Relaxed structures from a DFT study of these cases:
- MoO2Br2 adsorbed on a full inhibitor layer of acetylacetone (enol) (bound by Hacac + OH* → C5H7O2* + H2O; 3.6 per nm²) on amorphous Al2O3 with 7.2 OH per nm²
- the reaction [C5H7O2]* + MoO2Br2 → Br* + [C5H7O2]MoO2Br* at a full inhibitor layer of acetylacetone (enol) (bound by Hacac + OH* → C5H7O2* + H2O; 3.6 per nm²) on amorphous Al2O3 with 7.2 OH per nm²
- the reaction MoO2Br2 → MoO2Br* + Br* at a full inhibitor layer of acetylacetone (enol) (bound by Hacac + OH* → C5H7O2* + H2O; 3.6 per nm²) on amorphous Al2O3 with 7.2 OH per nm²
- the reaction O-H* + MoO2Br2 → O-MoO2Br* + HBr at a full inhibitor layer of acetylacetone (enol) (bound by Hacac + OH* → C5H7O2* + H2O; 3.6 per nm²) on amorphous Al2O3 with 7.2 OH per nm²
- MoO2Br2 adsorbed on a full inhibitor layer of acetylacetone (enol) (bound by Hacac + OH* → C5H7O2* + H2O; 3.6 per nm²), less one molecule per cell, on amorphous Al2O3 with 7.2 OH per nm²
- the reaction O-H* + MoO2Br2 → O-MoO2Br* + HBr at a full inhibitor layer of acetylacetone (enol) (bound by Hacac + OH* → C5H7O2* + H2O; 3.6 per nm²), less one molecule per cell, on amorphous Al2O3 with 7.2 OH per nm²
- the reaction MoO2Br2 → MoO2Br* + Br* at a full inhibitor layer of acetylacetone (enol) (bound by Hacac + OH* → C5H7O2* + H2O; 3.6 per nm²), less one molecule per cell, on amorphous Al2O3 with 7.2 OH per nm²

They can include metastable forms and reference structures, such as a clean host or a free molecule. Learned potentials proposed many of the starting structures, and made any amorphous part.

A slab (Al36Br2C15H32MoO66), relaxed in r2SCAN+rVV10 with the first 52 atoms held:
152
Lattice="10.3634 0 0 -0.0736 10.699 0 0 0 30" pbc="T T F"
H 0.559 4.656 6
H 9.607 0.713 6.199
H 5.632 10.403 6.731
O 0.467 5.129 6.829
O 9.748 10.666 6.761
H 9.216 6.821 7.071
O 5.081 10.394 7.52
H 5.85 3.325 7.611
H 1.074 0.032 7.696
O 8.667 6.339 7.703
O 9.895 2.857 7.856
O 7.309 9.059 7.923
O 7.394 1.112 8.008
O 5.21 2.731 8.013
O 2.407 3.369 8.13
Al 9.449 4.684 8.081
Al 1.776 5.05 8.104
O 2.843 6.349 8.106
Al 8.641 10.293 8.097
O 1.708 0.529 8.281
Al 1.059 2.227 8.485
Al 5.694 1.061 8.626
O 7.882 4.029 8.639
O 9.609 8.793 8.656
Al 8.473 2.212 8.85
Al 5.698 9.097 8.78
Al 8.071 7.672 8.858
O 3.776 9.044 9.201
Al 3.864 3.176 9.336
O 0.419 4.942 9.326
O 9.387 0.712 9.424
Al 3.141 7.388 9.432
O 4.031 1.361 9.509
O 6.329 7.542 9.528
Al 2.936 10.63 9.5
O 5.972 10.427 9.972
Al 6.879 4.149 10.114
O 0.801 2.328 10.245
O 5.134 4.168 10.174
Al 10.305 8.272 10.16
O 1.593 7.613 10.329
O 9.011 7.104 10.36
O 7.605 2.534 10.503
O 2.728 4.054 10.619
Al 0.226 0.58 10.739
O 4.096 6.629 10.674
Al 0.954 4.024 10.781
O 1.936 10.629 10.955
O 7.274 5.504 11.122
Al 5.875 6.843 11.183
O 9.971 9.604 11.252
Al 4.009 4.947 11.604
Al 5.911 10.095 11.638
Al 8.878 5.951 11.734
O 10.041 4.591 11.922
Al 8.023 1.828 12.082
Al 1.994 7.269 12.07
O 9.705 1.238 12.24
O 6.447 8.441 12.216
O 2.496 5.658 12.545
O 4.393 10.464 12.498
O 6.832 0.612 12.559
O 5.23 5.99 12.619
O 0.278 7.429 12.643
O 4.566 3.522 12.711
Al 2.546 10.393 12.671
Al 10.054 9.111 12.882
O 2.726 8.557 13.051
O 7.726 3.161 13.167
O 2.36 1.33 13.399
O 8.641 5.94 13.598
O 0.804 10.204 13.618
Al 6.068 3.268 13.747
Al 0.287 1.188 13.803
Al 3.528 2.558 13.785
Al 9.632 4.346 13.795
Al 7.135 8.446 13.923
Al 5.4 0.211 13.98
O 0.381 2.954 14.004
O 8.891 8.533 14.049
Al 2.326 5.324 14.274
Al 5.204 6.093 14.326
Al 10.033 7.022 14.44
O 5.068 1.859 14.458
H 1.226 3.231 14.474
O 0.622 5.527 14.52
O 6.691 9.979 14.707
O 2.734 3.742 14.755
O 6.072 4.641 14.834
O 3.543 6.576 14.827
O 6.547 7.105 14.877
Al 2.941 8.272 14.879
O 4.041 9.786 14.998
H 0.786 9.069 15.087
O 9.384 1.007 15.156
O 1.09 8.146 15.195
O 8.794 4.155 15.425
Al 7.599 5.545 15.359
Al 7.815 0.177 15.84
O 7.346 1.94 15.9
H 4.377 9.836 15.905
Al 9.102 2.572 16.131
O 9.125 6.638 16.111
H 6.61 2.185 16.468
O 0.549 2.708 16.61
H 1.122 5.307 16.904
O 3.182 8.295 16.879
H 1.229 7.056 17.001
O 8.706 9.838 16.963
O 6.299 0.057 17.127
H 3.014 1.711 17.07
H 2.995 3.452 17.134
O 6.894 5.463 17.091
C 9.641 6.215 17.253
H 2.734 9.04 17.308
O 3.862 5.781 17.378
C 0.748 6.187 17.436
C 1.167 2.531 17.71
C 2.657 2.56 17.664
O 8.701 2.432 17.975
C 7.513 5.414 18.187
H 0.026 8.55 18.233
C 8.569 9.644 18.232
C 8.875 5.738 18.291
Mo 3.872 7.115 18.416
C 6.336 10.605 18.387
H 0.994 6.08 18.492
O 5.475 7.567 18.619
H 3.09 2.515 18.661
H 4.353 0.316 18.788
C 0.498 2.315 18.919
C 9.764 9.106 18.924
C 9.474 2.288 18.99
C 7.452 10.002 18.969
H 5.842 4.466 19.107
C 5.329 0.482 19.238
H 9.386 5.515 19.218
H 5.488 1.566 19.278
H 0 9.952 19.273
C 6.774 4.946 19.394
Br 2.586 8.969 19.729
H 1.074 2.175 19.823
H 9.514 8.494 19.789
H 7.391 4.266 19.979
H 6.537 5.802 20.03
H 7.46 9.829 20.035
H 7.748 1.985 20.224
H 5.332 0.086 20.251
C 8.825 2.083 20.327
Br 3.342 5.722 20.419
H 9.224 1.186 20.804
H 9.058 2.921 20.988

A slab (Al36C15H32O64), relaxed in r2SCAN+rVV10 with the first 52 atoms held:
147
Lattice="10.3634 0 0 -0.0736 10.699 0 0 0 30" pbc="T T F"
H 0.559 4.656 6
H 9.607 0.713 6.199
H 5.632 10.403 6.731
O 0.467 5.129 6.829
O 9.748 10.666 6.761
H 9.216 6.821 7.071
O 5.081 10.394 7.52
H 5.85 3.325 7.611
H 1.074 0.032 7.696
O 8.667 6.339 7.703
O 9.895 2.857 7.856
O 7.309 9.059 7.923
O 7.394 1.112 8.008
O 5.21 2.731 8.013
O 2.407 3.369 8.13
Al 9.449 4.684 8.081
Al 1.776 5.05 8.104
O 2.843 6.349 8.106
Al 8.641 10.293 8.097
O 1.708 0.529 8.281
Al 1.059 2.227 8.485
Al 5.694 1.061 8.626
O 7.882 4.029 8.639
O 9.609 8.793 8.656
Al 8.473 2.212 8.85
Al 5.698 9.097 8.78
Al 8.071 7.672 8.858
O 3.776 9.044 9.201
Al 3.864 3.176 9.336
O 0.419 4.942 9.326
O 9.387 0.712 9.424
Al 3.141 7.388 9.432
O 4.031 1.361 9.509
O 6.329 7.542 9.528
Al 2.936 10.63 9.5
O 5.972 10.427 9.972
Al 6.879 4.149 10.114
O 0.801 2.328 10.245
O 5.134 4.168 10.174
Al 10.305 8.272 10.16
O 1.593 7.613 10.329
O 9.011 7.104 10.36
O 7.605 2.534 10.503
O 2.728 4.054 10.619
Al 0.226 0.58 10.739
O 4.096 6.629 10.674
Al 0.954 4.024 10.781
O 1.936 10.629 10.955
O 7.274 5.504 11.122
Al 5.875 6.843 11.183
O 9.971 9.604 11.252
Al 4.009 4.947 11.604
Al 5.901 10.114 11.639
Al 8.885 5.951 11.721
O 10.025 4.573 11.917
Al 8.028 1.83 12.083
Al 2.003 7.264 12.069
O 9.713 1.265 12.225
O 6.429 8.445 12.194
O 4.392 10.482 12.499
O 6.835 0.623 12.557
O 2.496 5.649 12.552
O 5.228 5.988 12.619
O 0.266 7.399 12.614
O 4.557 3.532 12.722
Al 2.547 10.396 12.686
Al 10.099 9.103 12.894
O 2.716 8.54 13.068
O 7.735 3.165 13.19
O 2.355 1.368 13.379
O 8.616 5.921 13.593
O 0.836 10.227 13.578
Al 6.059 3.29 13.742
Al 0.317 1.194 13.767
Al 3.531 2.567 13.805
Al 9.582 4.311 13.78
Al 7.127 8.45 13.877
Al 5.393 0.212 14.007
O 0.358 2.953 14.036
O 8.882 8.525 14.016
Al 2.306 5.319 14.279
Al 5.17 6.114 14.323
Al 10.013 6.988 14.387
O 5.091 1.881 14.471
H 1.204 3.24 14.489
O 0.59 5.485 14.499
O 6.716 9.973 14.692
O 2.732 3.743 14.799
O 6.537 7.116 14.839
O 6.047 4.656 14.851
O 3.516 6.556 14.872
Al 2.894 8.314 14.933
O 4.015 9.882 14.942
O 9.355 1.019 15.074
O 1 8.068 15.138
Al 7.572 5.566 15.333
O 8.739 4.143 15.444
H 0.632 8.819 15.623
Al 7.944 0.058 15.809
H 4.171 9.881 15.902
O 7.363 1.769 16.069
Al 9.057 2.548 16.111
O 9.116 6.637 16.084
O 0.515 2.508 16.613
H 6.664 1.977 16.691
O 3.078 8.495 16.742
O 9.118 9.835 16.836
H 0.993 5.183 16.864
H 3.03 2.834 16.951
H 1.283 6.911 16.98
O 6.82 5.696 17.077
H 3.322 7.661 17.148
H 2.75 1.12 17.206
C 9.613 6.249 17.236
O 6.56 10.322 17.208
C 0.715 6.091 17.412
C 2.587 2.112 17.643
C 1.116 2.357 17.721
H 0.797 8.835 17.945
O 8.681 2.689 17.98
C 9.108 9.484 18.073
C 7.403 5.792 18.189
C 8.79 5.95 18.307
C 6.705 9.809 18.355
H 0.959 5.96 18.465
H 3.065 2.151 18.621
H 4.685 9.199 18.572
C 0.084 9.213 18.678
C 7.955 9.412 18.851
C 0.444 2.398 18.952
C 9.426 2.565 19.008
H 0.481 10.172 19.031
C 5.461 9.675 19.179
H 9.253 5.791 19.271
H 5.945 4.788 19.372
C 6.532 5.708 19.404
H 5.823 6.54 19.368
H 5.09 10.674 19.425
H 0.018 8.54 19.532
H 1.004 2.277 19.869
H 8.032 9.034 19.861
H 5.626 9.121 20.102
C 8.713 2.567 20.327
H 7.099 5.762 20.332
H 8.146 1.636 20.414
H 7.993 3.386 20.352
H 9.397 2.645 21.17

A slab (Al36Br2C15H32MoO66), relaxed in r2SCAN+rVV10 with the first 52 atoms held:
152
Lattice="10.3634 0 0 -0.0736 10.699 0 0 0 30" pbc="T T F"
H 0.559 4.656 6
H 9.607 0.713 6.199
H 5.632 10.403 6.731
O 0.467 5.129 6.829
O 9.748 10.666 6.761
H 9.216 6.821 7.071
O 5.081 10.394 7.52
H 5.85 3.325 7.611
H 1.074 0.032 7.696
O 8.667 6.339 7.703
O 9.895 2.857 7.856
O 7.309 9.059 7.923
O 7.394 1.112 8.008
O 5.21 2.731 8.013
O 2.407 3.369 8.13
Al 9.449 4.684 8.081
Al 1.776 5.05 8.104
O 2.843 6.349 8.106
Al 8.641 10.293 8.097
O 1.708 0.529 8.281
Al 1.059 2.227 8.485
Al 5.694 1.061 8.626
O 7.882 4.029 8.639
O 9.609 8.793 8.656
Al 8.473 2.212 8.85
Al 5.698 9.097 8.78
Al 8.071 7.672 8.858
O 3.776 9.044 9.201
Al 3.864 3.176 9.336
O 0.419 4.942 9.326
O 9.387 0.712 9.424
Al 3.141 7.388 9.432
O 4.031 1.361 9.509
O 6.329 7.542 9.528
Al 2.936 10.63 9.5
O 5.972 10.427 9.972
Al 6.879 4.149 10.114
O 0.801 2.328 10.245
O 5.134 4.168 10.174
Al 10.305 8.272 10.16
O 1.593 7.613 10.329
O 9.011 7.104 10.36
O 7.605 2.534 10.503
O 2.728 4.054 10.619
Al 0.226 0.58 10.739
O 4.096 6.629 10.674
Al 0.954 4.024 10.781
O 1.936 10.629 10.955
O 7.274 5.504 11.122
Al 5.875 6.843 11.183
O 9.971 9.604 11.252
Al 4.009 4.947 11.604
Al 5.906 10.103 11.636
Al 8.881 5.948 11.73
O 10.039 4.578 11.929
Al 8.032 1.834 12.087
Al 1.998 7.26 12.059
O 6.443 8.45 12.216
O 9.716 1.253 12.256
O 2.496 5.652 12.55
O 4.394 10.489 12.49
O 6.836 0.618 12.559
O 5.228 5.994 12.613
O 0.282 7.42 12.63
O 4.561 3.536 12.729
Al 2.545 10.414 12.671
Al 10.088 9.115 12.889
O 2.736 8.551 13.021
O 7.733 3.173 13.172
O 2.347 1.368 13.374
O 8.632 5.945 13.588
O 0.835 10.218 13.591
Al 0.316 1.191 13.825
Al 3.525 2.565 13.805
Al 6.069 3.273 13.759
Al 9.599 4.333 13.803
Al 7.144 8.463 13.916
Al 5.428 0.218 13.974
O 8.902 8.538 14.038
O 0.356 2.954 14.09
Al 2.312 5.315 14.277
Al 5.192 6.102 14.315
Al 10.025 7.014 14.411
O 5.067 1.861 14.458
H 1.209 3.246 14.535
O 0.606 5.515 14.519
O 6.731 9.994 14.716
O 2.729 3.742 14.791
O 6.055 4.655 14.842
O 3.534 6.564 14.843
Al 2.936 8.282 14.829
O 6.534 7.121 14.861
O 4.093 9.755 14.93
O 9.408 1.033 15.215
O 1.086 8.099 15.164
O 8.742 4.186 15.434
Al 7.573 5.577 15.36
H 0.744 8.975 15.406
Al 7.853 0.177 15.866
O 7.317 1.929 15.851
H 4.334 9.873 15.861
O 9.103 6.677 16.091
Al 9.044 2.61 16.156
H 6.572 2.155 16.414
O 0.413 2.957 16.8
H 1.118 5.514 16.842
O 3.181 8.345 16.797
Br 1.831 0.253 17.005
O 8.756 9.861 17.034
H 2.818 3.478 17.126
O 6.85 5.551 17.095
H 1.16 7.238 17.121
H 2.476 9.642 17.062
O 6.343 0.04 17.15
C 9.599 6.314 17.256
C 0.704 6.313 17.462
O 3.933 5.795 17.913
O 8.496 2.457 17.976
C 0.909 3.017 17.97
C 2.367 3.305 18.101
C 7.452 5.572 18.2
Mo 3.923 7.456 18.198
C 8.815 5.889 18.305
C 8.631 9.725 18.31
O 5.533 7.938 18.4
H 0.093 8.62 18.399
C 6.342 10.557 18.403
H 0.938 6.117 18.506
H 2.858 2.461 18.591
H 2.518 4.177 18.738
H 4.225 10.691 18.671
C 9.826 9.217 19.049
C 7.495 10.068 19.026
C 9.158 2.542 19.072
C 0.148 2.823 19.13
C 5.214 0.23 19.214
H 5.88 4.521 19.186
H 9.31 5.711 19.249
H 5.218 1.317 19.349
C 6.686 5.211 19.432
H 0.065 10.073 19.37
H 6.24 6.124 19.834
H 9.54 8.644 19.931
H 0.639 2.881 20.093
H 7.48 9.892 20.092
H 7.332 2.341 20.175
H 7.34 4.797 20.196
H 5.134 10.455 20.194
C 8.405 2.299 20.348
Br 2.739 7.93 20.275
H 8.652 1.305 20.726
H 8.693 3.02 21.115

A slab (Al36BrC15H31MoO66), relaxed in r2SCAN+rVV10 with the first 52 atoms held:
150
Lattice="10.3634 0 0 -0.0736 10.699 0 0 0 30" pbc="T T F"
H 0.559 4.656 6
H 9.607 0.713 6.199
H 5.632 10.403 6.731
O 0.467 5.129 6.829
O 9.748 10.666 6.761
H 9.216 6.821 7.071
O 5.081 10.394 7.52
H 5.85 3.325 7.611
H 1.074 0.032 7.696
O 8.667 6.339 7.703
O 9.895 2.857 7.856
O 7.309 9.059 7.923
O 7.394 1.112 8.008
O 5.21 2.731 8.013
O 2.407 3.369 8.13
Al 9.449 4.684 8.081
Al 1.776 5.05 8.104
O 2.843 6.349 8.106
Al 8.641 10.293 8.097
O 1.708 0.529 8.281
Al 1.059 2.227 8.485
Al 5.694 1.061 8.626
O 7.882 4.029 8.639
O 9.609 8.793 8.656
Al 8.473 2.212 8.85
Al 5.698 9.097 8.78
Al 8.071 7.672 8.858
O 3.776 9.044 9.201
Al 3.864 3.176 9.336
O 0.419 4.942 9.326
O 9.387 0.712 9.424
Al 3.141 7.388 9.432
O 4.031 1.361 9.509
O 6.329 7.542 9.528
Al 2.936 10.63 9.5
O 5.972 10.427 9.972
Al 6.879 4.149 10.114
O 0.801 2.328 10.245
O 5.134 4.168 10.174
Al 10.305 8.272 10.16
O 1.593 7.613 10.329
O 9.011 7.104 10.36
O 7.605 2.534 10.503
O 2.728 4.054 10.619
Al 0.226 0.58 10.739
O 4.096 6.629 10.674
Al 0.954 4.024 10.781
O 1.936 10.629 10.955
O 7.274 5.504 11.122
Al 5.875 6.843 11.183
O 9.971 9.604 11.252
Al 4.009 4.947 11.604
Al 5.908 10.104 11.64
Al 8.879 5.953 11.725
O 10.032 4.586 11.915
Al 8.028 1.828 12.084
Al 1.998 7.263 12.066
O 9.713 1.254 12.23
O 6.439 8.444 12.213
O 2.498 5.653 12.549
O 4.396 10.472 12.507
O 6.839 0.612 12.566
O 5.228 5.991 12.618
O 0.277 7.419 12.633
O 4.569 3.526 12.716
Al 2.545 10.402 12.676
Al 10.088 9.114 12.894
O 2.724 8.547 13.052
O 7.734 3.163 13.175
O 2.363 1.361 13.384
O 8.627 5.937 13.587
O 0.839 10.224 13.581
Al 6.069 3.276 13.748
Al 0.322 1.198 13.775
Al 3.534 2.57 13.798
Al 9.609 4.336 13.781
Al 7.132 8.451 13.912
Al 5.404 0.211 13.997
O 0.376 2.964 14.004
O 8.889 8.537 14.033
Al 2.315 5.326 14.279
Al 5.187 6.104 14.322
Al 10.011 7.005 14.409
O 5.078 1.867 14.469
H 1.216 3.245 14.474
O 0.606 5.513 14.504
O 6.701 9.976 14.727
O 2.74 3.751 14.777
O 6.06 4.649 14.839
O 3.528 6.579 14.847
O 6.539 7.11 14.865
Al 2.897 8.302 14.882
O 4.015 9.827 14.976
O 9.395 1.018 15.109
O 1.038 8.098 15.179
O 8.776 4.158 15.427
Al 7.581 5.554 15.359
H 0.653 8.904 15.552
Al 7.905 0.129 15.825
O 7.366 1.876 15.936
H 4.221 9.91 15.918
Al 9.099 2.569 16.103
O 9.106 6.64 16.093
H 6.652 2.103 16.536
O 0.554 2.625 16.59
O 3.108 8.357 16.797
H 1 5.158 16.903
H 1.27 6.885 16.928
O 8.97 9.826 16.864
H 2.926 1.504 16.956
H 3.052 3.235 17.149
O 6.856 5.527 17.093
C 9.611 6.232 17.244
O 6.478 10.617 17.241
C 0.715 6.087 17.408
C 2.653 2.332 17.619
C 1.165 2.428 17.688
O 3.76 5.76 17.878
O 8.705 2.552 17.962
H 0.486 8.642 17.999
C 8.97 9.644 18.14
C 7.447 5.572 18.203
Mo 3.839 7.432 18.15
C 8.818 5.864 18.308
O 5.475 7.858 18.306
H 0.974 5.999 18.461
C 6.661 10.362 18.467
H 3.1 2.181 18.6
C 10.27 9.207 18.727
C 0.488 2.305 18.907
H 4.576 10.539 18.876
C 9.465 2.397 18.979
C 7.882 9.888 18.966
H 0.49 10.1 18.977
H 5.762 4.698 19.17
H 9.313 5.675 19.251
C 6.663 5.248 19.432
C 5.525 10.653 19.399
H 10.137 8.621 19.635
H 5.673 0.999 19.72
H 1.054 2.157 19.817
H 6.368 6.188 19.906
H 7.975 9.682 20.023
H 7.27 4.693 20.146
H 7.717 2.25 20.201
C 8.795 2.321 20.321
Br 2.786 7.923 20.307
H 5.542 10.017 20.282
H 9.16 1.46 20.882
H 9.035 3.212 20.908

A slab (Al36C15H32O64), relaxed in r2SCAN+rVV10 with the first 52 atoms held:
147
Lattice="10.3634 0 0 -0.0736 10.699 0 0 0 30" pbc="T T F"
H 0.559 4.656 6
H 9.607 0.713 6.199
H 5.632 10.403 6.731
O 0.467 5.129 6.829
O 9.748 10.666 6.761
H 9.216 6.821 7.071
O 5.081 10.394 7.52
H 5.85 3.325 7.611
H 1.074 0.032 7.696
O 8.667 6.339 7.703
O 9.895 2.857 7.856
O 7.309 9.059 7.923
O 7.394 1.112 8.008
O 5.21 2.731 8.013
O 2.407 3.369 8.13
Al 9.449 4.684 8.081
Al 1.776 5.05 8.104
O 2.843 6.349 8.106
Al 8.641 10.293 8.097
O 1.708 0.529 8.281
Al 1.059 2.227 8.485
Al 5.694 1.061 8.626
O 7.882 4.029 8.639
O 9.609 8.793 8.656
Al 8.473 2.212 8.85
Al 5.698 9.097 8.78
Al 8.071 7.672 8.858
O 3.776 9.044 9.201
Al 3.864 3.176 9.336
O 0.419 4.942 9.326
O 9.387 0.712 9.424
Al 3.141 7.388 9.432
O 4.031 1.361 9.509
O 6.329 7.542 9.528
Al 2.936 10.63 9.5
O 5.972 10.427 9.972
Al 6.879 4.149 10.114
O 0.801 2.328 10.245
O 5.134 4.168 10.174
Al 10.305 8.272 10.16
O 1.593 7.613 10.329
O 9.011 7.104 10.36
O 7.605 2.534 10.503
O 2.728 4.054 10.619
Al 0.226 0.58 10.739
O 4.096 6.629 10.674
Al 0.954 4.024 10.781
O 1.936 10.629 10.955
O 7.274 5.504 11.122
Al 5.875 6.843 11.183
O 9.971 9.604 11.252
Al 4.009 4.947 11.604
Al 5.901 10.115 11.639
Al 8.884 5.951 11.721
O 10.024 4.573 11.916
Al 8.028 1.83 12.084
Al 2.003 7.263 12.069
O 9.714 1.265 12.225
O 6.429 8.445 12.193
O 4.392 10.483 12.499
O 6.834 0.624 12.557
O 2.496 5.648 12.552
O 5.228 5.988 12.619
O 0.266 7.399 12.614
O 4.557 3.533 12.722
Al 2.547 10.396 12.686
Al 10.099 9.104 12.894
O 2.716 8.54 13.068
O 7.735 3.165 13.189
O 2.354 1.369 13.379
O 8.615 5.921 13.592
O 0.836 10.226 13.578
Al 6.059 3.289 13.743
Al 0.319 1.195 13.767
Al 3.53 2.567 13.805
Al 9.582 4.312 13.779
Al 7.127 8.45 13.876
Al 5.392 0.212 14.007
O 0.358 2.954 14.035
O 8.882 8.524 14.015
Al 2.306 5.319 14.279
Al 5.17 6.114 14.323
Al 10.013 6.989 14.387
O 5.089 1.881 14.471
H 1.202 3.241 14.49
O 0.59 5.485 14.498
O 6.715 9.972 14.691
O 2.732 3.743 14.798
O 6.537 7.116 14.839
O 6.047 4.656 14.851
O 3.516 6.556 14.871
Al 2.894 8.314 14.932
O 4.014 9.882 14.941
O 9.356 1.018 15.074
O 1.001 8.067 15.138
Al 7.571 5.566 15.332
O 8.739 4.144 15.443
H 0.633 8.817 15.625
Al 7.944 0.059 15.807
H 4.17 9.882 15.901
O 7.36 1.771 16.057
Al 9.056 2.547 16.108
O 9.117 6.637 16.085
O 0.513 2.513 16.613
H 6.658 1.979 16.676
O 3.079 8.495 16.741
O 9.117 9.833 16.833
H 0.99 5.173 16.863
H 3.026 2.84 16.96
H 1.286 6.901 16.977
O 6.82 5.695 17.077
H 3.322 7.662 17.148
H 2.75 1.124 17.2
C 9.614 6.245 17.236
O 6.56 10.329 17.207
C 0.716 6.082 17.41
C 2.583 2.112 17.645
C 1.111 2.352 17.721
H 0.793 8.826 17.939
O 8.675 2.679 17.975
C 9.107 9.485 18.071
C 7.404 5.788 18.189
C 8.792 5.946 18.306
C 6.706 9.817 18.355
H 0.961 5.951 18.463
H 3.059 2.143 18.624
H 4.684 9.209 18.571
C 0.082 9.204 18.675
C 0.435 2.377 18.95
C 7.956 9.421 18.852
C 9.417 2.545 19.004
H 0.485 10.158 19.034
C 5.462 9.682 19.178
H 9.255 5.782 19.269
H 5.971 4.761 19.382
C 6.534 5.697 19.404
H 5.804 6.508 19.359
H 5.093 10.681 19.428
H 0.012 8.525 19.524
H 0.991 2.249 19.867
H 8.034 9.05 19.864
H 5.627 9.125 20.1
C 8.7 2.539 20.321
H 7.099 5.774 20.332
H 8.093 1.632 20.38
H 8.016 3.388 20.367
H 9.383 2.565 21.168

A slab (Al36Br2C15H32MoO66), relaxed in r2SCAN+rVV10 with the first 52 atoms held:
152
Lattice="10.3634 0 0 -0.0736 10.699 0 0 0 30" pbc="T T F"
H 0.559 4.656 6
H 9.607 0.713 6.199
H 5.632 10.403 6.731
O 0.467 5.129 6.829
O 9.748 10.666 6.761
H 9.216 6.821 7.071
O 5.081 10.394 7.52
H 5.85 3.325 7.611
H 1.074 0.032 7.696
O 8.667 6.339 7.703
O 9.895 2.857 7.856
O 7.309 9.059 7.923
O 7.394 1.112 8.008
O 5.21 2.731 8.013
O 2.407 3.369 8.13
Al 9.449 4.684 8.081
Al 1.776 5.05 8.104
O 2.843 6.349 8.106
Al 8.641 10.293 8.097
O 1.708 0.529 8.281
Al 1.059 2.227 8.485
Al 5.694 1.061 8.626
O 7.882 4.029 8.639
O 9.609 8.793 8.656
Al 8.473 2.212 8.85
Al 5.698 9.097 8.78
Al 8.071 7.672 8.858
O 3.776 9.044 9.201
Al 3.864 3.176 9.336
O 0.419 4.942 9.326
O 9.387 0.712 9.424
Al 3.141 7.388 9.432
O 4.031 1.361 9.509
O 6.329 7.542 9.528
Al 2.936 10.63 9.5
O 5.972 10.427 9.972
Al 6.879 4.149 10.114
O 0.801 2.328 10.245
O 5.134 4.168 10.174
Al 10.305 8.272 10.16
O 1.593 7.613 10.329
O 9.011 7.104 10.36
O 7.605 2.534 10.503
O 2.728 4.054 10.619
Al 0.226 0.58 10.739
O 4.096 6.629 10.674
Al 0.954 4.024 10.781
O 1.936 10.629 10.955
O 7.274 5.504 11.122
Al 5.875 6.843 11.183
O 9.971 9.604 11.252
Al 4.009 4.947 11.604
Al 5.909 10.111 11.643
Al 8.877 5.948 11.722
O 10.025 4.576 11.908
Al 8.029 1.835 12.09
Al 2.001 7.255 12.051
O 9.712 1.253 12.237
O 6.44 8.449 12.214
O 4.398 10.485 12.509
O 6.839 0.619 12.572
O 2.511 5.656 12.554
O 5.231 5.998 12.623
O 0.291 7.425 12.632
O 4.576 3.541 12.735
Al 2.548 10.421 12.669
Al 10.098 9.119 12.896
O 2.736 8.55 13.004
O 7.736 3.177 13.183
O 2.356 1.379 13.374
O 8.622 5.936 13.577
O 0.858 10.222 13.578
Al 0.317 1.188 13.791
Al 3.529 2.579 13.806
Al 6.072 3.279 13.783
Al 9.58 4.323 13.776
Al 7.143 8.456 13.91
Al 5.413 0.216 14.002
O 0.352 2.955 14.031
O 8.901 8.532 14.028
Al 2.314 5.33 14.283
Al 5.193 6.118 14.326
Al 10.021 6.998 14.39
O 5.065 1.867 14.475
H 1.187 3.244 14.497
O 0.598 5.497 14.456
O 6.697 9.968 14.732
O 2.742 3.761 14.792
Al 2.904 8.305 14.799
O 6.05 4.661 14.882
O 3.531 6.598 14.864
O 6.554 7.113 14.867
O 4.004 9.796 14.96
O 9.389 0.995 15.119
O 1.092 8.072 15.18
O 8.757 4.159 15.44
Al 7.583 5.572 15.384
H 0.72 8.802 15.697
Al 7.9 0.111 15.851
O 7.338 1.869 15.881
H 4.189 9.882 15.913
Al 9.074 2.551 16.106
O 9.16 6.627 16.075
H 6.638 2.068 16.509
O 0.513 2.595 16.63
H 0.997 4.969 16.665
H 1.425 6.663 16.894
O 8.956 9.765 16.859
H 2.988 3.058 17.052
O 6.869 5.647 17.157
C 9.71 6.118 17.165
H 2.839 1.325 17.326
C 0.798 5.859 17.266
O 6.507 10.653 17.262
Br 3.22 8.591 17.525
H 4.742 5.672 17.644
C 2.577 2.31 17.732
C 1.09 2.424 17.756
O 8.623 2.5 17.941
H 0.379 8.358 18.027
O 3.915 5.557 18.147
C 8.924 9.484 18.121
C 7.556 5.603 18.23
H 1.047 5.643 18.299
C 8.941 5.756 18.251
C 6.656 10.316 18.479
H 3.009 2.404 18.727
C 10.202 9.006 18.712
C 7.819 9.687 18.939
H 0.487 9.873 18.876
C 0.381 2.334 18.958
C 9.354 2.385 18.989
H 4.608 10.321 19.04
H 9.467 5.502 19.16
H 6.062 4.595 19.378
C 5.562 10.684 19.425
H 5.575 1.077 19.468
C 6.843 5.343 19.51
Mo 3.519 6.53 19.708
H 10.063 8.497 19.662
H 6.374 6.277 19.838
H 0.925 2.219 19.885
O 1.913 6.993 19.977
H 7.894 9.417 19.982
H 7.588 2.534 20.185
C 8.638 2.276 20.301
H 7.527 5.032 20.297
O 4.579 7.706 20.301
H 5.724 10.287 20.424
H 8.703 1.246 20.659
H 9.102 2.911 21.057
Br 3.73 4.693 21.315
